Relaxed structures: I4/mmm La2BiO2(103) on Fm-3m Rb2O(111)

3 cells of La2BiO2(103) on 6 of Rb2O(111), with [31-1] along [10-1]; the film is strained by +3.7% and −0.8% in the plane and −1.8% along its normal. The learned potential PET-MAD placed the film on the substrate, for up to three pairs of terminations. DFT then relaxed up to 6 Å on each side of the interface, with the rest of the substrate held and the rest of the film rigid, and the same atoms of each slab alone.

The interface (12 Bi, 24 La, 54 O and 60 Rb atoms), relaxed in r2SCAN+rVV10:
150
Lattice="-9.4834 0 0 2.3708 -12.3193 0 0 0 44.8" pbc="T T F"
Rb -4.736 -10.954 6.8
Rb 0.005 -10.954 6.8
Rb -7.107 -6.848 6.8
Rb -2.366 -6.848 6.8
Rb -4.736 -2.742 6.8
Rb 0.005 -2.742 6.8
O -7.119 -9.582 7.969
O -2.377 -9.582 7.969
O -4.748 -5.475 7.969
O -0.007 -5.475 7.969
O -7.119 -1.369 7.969
O -2.377 -1.369 7.969
Rb -4.739 -8.214 8.917
Rb 0.003 -8.214 8.917
Rb -7.11 -4.108 8.917
Rb -2.368 -4.108 8.917
Rb -9.48 -0.002 8.917
Rb -4.739 -0.002 8.917
Rb -7.112 -9.583 10.882
Rb -2.371 -9.583 10.882
Rb -4.742 -5.476 10.882
Rb 0 -5.476 10.882
Rb -7.112 -1.37 10.882
Rb -2.371 -1.37 10.882
O -4.742 -8.213 11.863
O 0 -8.213 11.863
O -7.113 -4.106 11.863
O -2.371 -4.106 11.863
O -4.742 0 11.863
O 0 0 11.863
Rb -4.742 -10.95 12.831
Rb 0 -10.95 12.831
Rb -7.113 -6.844 12.831
Rb -2.371 -6.844 12.831
Rb -4.742 -2.738 12.831
Rb 0 -2.738 12.831
Rb -4.742 -8.213 14.767
Rb 0 -8.213 14.767
Rb -7.113 -4.106 14.767
Rb -2.371 -4.106 14.767
Rb -4.742 0 14.767
Rb 0 0 14.767
O -4.742 -10.95 15.735
O 0 -10.95 15.735
O -7.113 -6.844 15.735
O -2.371 -6.844 15.735
O -4.742 -2.738 15.735
O 0 -2.738 15.735
Rb -7.113 -9.582 16.703
Rb -2.371 -9.582 16.703
Rb -4.742 -5.475 16.703
Rb 0 -5.475 16.703
Rb -7.113 -1.369 16.703
Rb -2.371 -1.369 16.703
Rb -4.742 -10.95 18.639
Rb 0 -10.95 18.639
Rb -7.113 -6.844 18.639
Rb -2.371 -6.844 18.639
Rb -4.742 -2.738 18.639
Rb 0 -2.738 18.639
O -7.113 -9.582 19.607
O -2.371 -9.582 19.607
O -4.742 -5.475 19.607
O 0 -5.475 19.607
O -7.113 -1.369 19.607
O -2.371 -1.369 19.607
Rb -7.065 -4.097 20.531
Rb -2.334 -12.311 20.642
Rb -4.716 -8.189 20.601
Rb -2.335 -4.125 20.632
Rb -0.1 -0.026 20.599
Rb -0.063 -8.225 20.657
Rb -7.197 -1.298 22.446
Rb -7.097 -9.591 22.501
Rb 0.186 -5.452 22.574
Rb -2.479 -9.639 22.729
Rb -4.712 -5.464 22.651
Rb -2.461 -1.471 22.742
O -7.067 -3.959 23.241
O -4.759 -8.208 23.399
O -2.23 -4.211 23.429
O -0.105 -0.03 23.401
O 0.042 -8.258 23.492
O -4.842 -0.033 23.532
Rb 0.06 -10.911 24.601
Rb -2.114 -6.784 24.567
Rb -5.032 -11.126 24.731
Rb -5.163 -2.692 24.661
Rb 0.05 -2.7 24.679
Rb -6.998 -7.09 24.755
O -0.417 -10.759 27.494
O -1.244 -6.662 27.48
O -1.887 -2.496 27.552
Bi -6.823 -5.057 27.904
Bi -7.445 -1.839 27.941
Bi -6.074 -9.714 28.12
La -2.612 -11.217 28.184
La -0.005 -8.567 28.204
La -3.446 -7.076 28.202
La -0.746 -4.458 28.272
La -4.092 -2.933 28.274
La -1.484 -0.313 28.288
O -2.206 -8.979 28.879
O -2.949 -4.877 28.946
O -3.69 -0.71 28.958
O -3.104 -11.287 30.445
O -3.905 -7.177 30.447
O -4.616 -3.049 30.529
La -5.362 -11.735 31.081
La -6.167 -7.638 31.086
La -6.91 -3.503 31.084
La -2.666 -9.072 31.234
Bi 0.596 -10.411 31.318
Bi -0.161 -6.365 31.28
La -3.43 -4.968 31.285
Bi -0.955 -2.22 31.311
La -4.214 -0.824 31.294
O -4.881 -9.515 31.886
O -5.659 -5.416 31.884
O -6.444 -1.28 31.892
O -5.792 -11.848 33.434
O -6.582 -7.742 33.434
O -7.373 -3.636 33.434
La 1.52 -12.3 34.11
La 0.729 -8.194 34.11
La -0.061 -4.087 34.11
La -5.288 -9.613 34.181
La -6.078 -5.506 34.181
La -6.868 -1.4 34.181
Bi -2.025 -11.018 34.459
Bi -2.816 -6.912 34.459
Bi -3.606 -2.805 34.459
O -7.516 -10.086 34.919
O -8.307 -5.979 34.919
O -9.097 -1.873 34.919
O 0.523 -8.257 36.542
O -0.267 -4.15 36.542
O -1.057 -0.044 36.542
Bi -4.117 -11.453 36.968
Bi -4.907 -7.346 36.968
Bi -5.698 -3.24 36.968
La 1.764 -10.148 37.175
La 0.974 -6.041 37.175
La 0.184 -1.935 37.175
La -1.639 -8.691 37.375
La -2.43 -4.585 37.375
La -3.22 -0.478 37.375
O -0.347 -10.574 37.999
O -1.137 -6.468 37.999
O -1.927 -2.361 37.999

The strained slab of I4/mmm La2BiO2(103) alone (12 Bi, 24 La and 24 O atoms), relaxed in r2SCAN+rVV10:
60
Lattice="-9.4834 0 0 2.3708 -12.3193 0 0 0 24" pbc="T T F"
O -0.51 -10.77 6.727
O -1.285 -6.691 6.727
O -2.024 -2.517 6.741
Bi -6.92 -5.191 7.212
Bi -7.588 -2.023 7.218
La -2.701 -11.206 7.409
Bi -6.145 -9.804 7.444
La -0.04 -8.586 7.382
La -3.472 -7.09 7.402
La -0.813 -4.45 7.37
La -4.208 -2.963 7.443
La -1.593 -0.322 7.398
O -2.247 -8.992 8.111
O -3.002 -4.884 8.133
O -3.785 -0.731 8.145
O -3.134 -11.297 9.68
O -3.92 -7.182 9.674
O -4.648 -3.063 9.735
La -5.386 -11.739 10.332
La -6.171 -7.642 10.327
La -6.921 -3.521 10.344
Bi 0.583 -10.414 10.544
La -2.695 -9.078 10.457
Bi -0.174 -6.368 10.511
La -3.45 -4.971 10.477
Bi -0.968 -2.198 10.526
La -4.247 -0.843 10.489
O -4.893 -9.518 11.141
O -5.661 -5.42 11.137
O -6.459 -1.292 11.137
O -5.802 -11.849 12.686
O -6.593 -7.743 12.686
O -7.383 -3.636 12.686
La 1.51 -12.301 13.363
La -5.298 -9.614 13.433
La 0.719 -8.194 13.363
La -6.088 -5.507 13.433
La -0.071 -4.088 13.363
La -6.878 -1.401 13.433
Bi -2.035 -11.019 13.712
Bi -2.826 -6.912 13.712
Bi -3.616 -2.806 13.712
O -7.526 -10.086 14.171
O -8.317 -5.98 14.171
O -9.107 -1.874 14.171
O 0.513 -8.257 15.795
O -0.277 -4.151 15.795
O -1.067 -0.044 15.795
Bi -4.127 -11.453 16.22
Bi -4.918 -7.347 16.22
Bi -5.708 -3.241 16.22
La 1.754 -10.148 16.428
La 0.964 -6.042 16.428
La 0.174 -1.935 16.428
La -1.649 -8.691 16.628
La -2.44 -4.585 16.628
La -3.23 -0.479 16.628
O -0.357 -10.575 17.251
O -1.147 -6.468 17.251
O -1.937 -2.362 17.251
